Relaxed surfaces of CdAl4SAs4 (Cm)

Miller indices refer to the conventional cell with roughly a = 13.4 Å, b = 4.0 Å, c = 9.9 Å, beta = 119.5°. A slab's termination, or an adsorbate's site, needn't be the most stable one. Unless it was free, the lattice is the bulk crystal's, which may come from another functional.

A (001) slab (8 Al, 8 As, 2 Cd and 2 S atoms), relaxed in r2SCAN with the first 8 atoms held:
20
Lattice="4.0239 0 0 -2.0119 6.6711 0 0 0 30.1304" pbc="T T F"
As 2.012 5.445 12.025
Al 2.012 3.081 12.548
As 0 2.602 13.859
Cd 0 0.04 14.289
S 0 5.961 15.841
Al 0 3.638 16.048
As 2.012 2.951 17.277
Al 2.012 0.532 17.803
S 0 1.267 7.112
Al 2.012 5.939 7.908
As 0 4.809 8.599
Al 0 2.341 9.08
As 2.012 1.838 10.401
Al 0 6.076 10.822
As 2.012 6.657 19.103
Al 2.012 4.209 19.393
As 0 3.504 20.564
Al 0 1.207 21.396
Cd 0 5.323 22.295
As 2.012 1.062 22.826

A (010) slab (24 Al, 24 As, 6 Cd and 6 S atoms), relaxed in r2SCAN:
60
Lattice="9.8812 0 0 3.4348 11.6815 0 0 0 24.4397" pbc="T T F"
As 4.325 9.065 6.925
As 10.623 11.604 6.897
As 4.055 2.331 7.006
As 10.656 4.655 6.975
S 7.743 7.247 7.145
Cd 13.126 11.364 7.507
Al 6.376 2.019 7.656
Al 3.092 4.435 7.683
Al 9.881 6.801 7.737
Al 6.547 9.109 7.711
Al 3.335 1.33 9.115
Al 10.025 3.554 9.091
Cd 6.709 5.831 9.127
Al 3.512 8.259 9.089
Al 10.015 10.68 9.062
S 1.022 1.401 9.176
As 7.597 3.414 9.216
As 10.895 8.359 9.241
As 4.131 5.917 9.253
As 7.544 10.642 9.267
As 10.735 4.761 11.148
As 7.344 0.041 11.162
As 4.172 2.435 11.179
Al 10.048 7.155 11.241
S 7.723 7.282 11.184
As 4.363 9.265 11.182
Cd 0.066 0.046 11.25
Al 6.664 2.368 11.253
Al 3.334 4.761 11.268
Al 6.782 9.425 11.274
Al 3.39 1.314 13.199
Al 10.005 3.585 13.166
Cd 6.724 5.887 13.189
Al 3.441 8.208 13.187
Al 9.992 10.602 13.171
S 1.065 1.441 13.256
As 7.586 3.424 13.258
As 4.121 5.881 13.278
As 10.83 8.275 13.261
As 7.511 10.602 13.292
As 7.354 0.077 15.187
As 4.237 2.519 15.198
As 10.768 4.802 15.173
As 4.374 9.255 15.224
S 7.68 7.242 15.264
Al 9.993 7.171 15.325
Al 6.802 9.395 15.348
Cd 3.485 11.672 15.312
Al 6.736 2.418 15.35
Al 3.357 4.839 15.378
Al 3.223 0.96 16.703
Al 9.77 3.269 16.728
Al 3.152 7.86 16.784
Al 9.75 10.276 16.757
Cd 6.468 5.524 16.933
S 1.085 1.406 17.295
As 10.713 8.171 17.434
As 7.548 3.224 17.514
As 3.965 5.763 17.543
As 7.433 10.496 17.465

A (30-2) slab (24 Al, 24 As, 6 Cd and 6 S atoms), relaxed in r2SCAN with the first 20 atoms held:
60
Lattice="4.0239 0 0 0 28.7475 0 0 0 24.6483" pbc="T T F"
As 0 7.202 11.213
As 0 13.016 11.205
Al 2.012 14.388 11.217
As 0 24.404 11.249
Al 2.012 2.901 11.304
Al 2.012 8.607 11.304
S 0 18.419 11.305
Cd 2.012 20.142 11.314
Al 2.012 25.808 11.262
As 0 1.511 11.436
As 2.012 4.39 13.213
Al 0 5.762 13.225
As 2.012 27.323 13.22
S 2.012 9.792 13.312
Cd 0 11.516 13.322
As 2.012 15.778 13.257
Al 0 17.182 13.269
Al 0 23.022 13.312
Al 0 28.728 13.312
As 2.012 21.633 13.443
As 0 1.36 6.807
As 0 12.793 7.046
As 0 24.432 7.047
S 0 6.797 7.241
As 0 18.565 7.209
Al 2.012 2.474 7.56
Al 2.012 13.949 7.715
Cd 2.012 8.199 7.792
Al 2.012 19.753 7.789
Al 2.012 25.502 7.805
Al 0 23.081 9.129
Cd 0 0.209 9.165
As 2.012 4.259 9.242
Al 0 5.676 9.204
Al 0 11.579 9.21
As 2.012 15.847 9.244
Al 0 17.237 9.248
As 2.012 21.691 9.163
As 2.012 10.179 9.415
S 2.012 27.137 9.361
As 0 18.716 15.19
As 0 24.541 15.245
S 0 1.241 15.267
As 0 7.145 15.263
Al 2.012 8.548 15.32
Al 2.012 25.932 15.313
Al 2.012 14.467 15.417
Al 2.012 20.111 15.367
Cd 2.012 3.074 15.476
As 0 13.073 15.454
Al 0 11.095 16.775
Al 0 16.906 16.815
Al 0 28.295 16.752
Cd 0 22.553 16.857
Al 0 5.389 16.984
As 2.012 9.897 17.347
S 2.012 21.127 17.385
As 2.012 15.788 17.513
As 2.012 27.192 17.452
As 2.012 4.31 17.793

A (11-4) slab (24 Al, 24 As, 6 Cd and 6 S atoms), relaxed in r2SCAN with the first 20 atoms held:
60
Lattice="6.9679 0 0 2.2505 16.4841 0 0 0 24.7836" pbc="T T F"
As 5.721 9.036 11.234
As 3.407 2.48 11.283
As 1.082 5.804 11.334
Al 5.715 6.602 11.286
Al 3.458 9.892 11.321
Cd 8.094 13.193 11.331
Al 3.483 0.027 11.352
Al 1.09 3.351 11.364
As 3.58 12.337 11.354
S 7.957 15.831 11.528
Al 4.553 3.322 13.308
As 4.559 5.757 13.256
Al 2.296 6.613 13.343
As 4.495 15.685 13.305
Al 6.896 0.071 13.386
As 6.888 2.524 13.356
As 2.418 9.058 13.376
Cd 6.933 9.913 13.353
Al 4.572 13.231 13.374
S 6.796 12.552 13.55
As 8.162 15.629 6.871
As 3.854 2.465 7.049
As 5.859 9.162 7.034
As 3.549 12.443 7.102
S 1.048 5.959 7.467
Al 3.915 0.131 7.707
Al 8.37 13.377 7.691
Cd 1.589 3.406 7.758
Al 6.008 6.934 7.841
Al 3.762 10.147 7.768
Al 4.608 3.219 9.239
Al 6.864 9.871 9.201
As 6.855 12.307 9.216
Al 4.581 13.154 9.228
Cd 9.188 16.424 9.157
As 4.526 5.705 9.269
Al 2.235 6.64 9.326
As 2.232 9.081 9.321
As 4.702 15.61 9.346
S 6.853 2.594 9.505
As 3.38 2.472 15.259
As 3.31 12.392 15.329
Al 3.376 0.044 15.393
As 1.177 5.743 15.36
As 7.987 15.735 15.387
Al 1.101 3.271 15.469
Cd 5.688 6.574 15.479
Al 3.369 9.931 15.462
Al 7.962 13.281 15.466
S 5.608 9.237 15.557
Al 2.553 6.887 16.931
Al 7.16 10.234 16.865
Al 4.815 13.496 16.88
Al 0.319 0.349 16.951
Cd 4.899 3.49 17.086
As 2.274 9.217 17.538
As 4.665 15.786 17.546
As 6.927 12.518 17.553
As 7.247 2.617 17.684
S 4.431 6.009 17.661
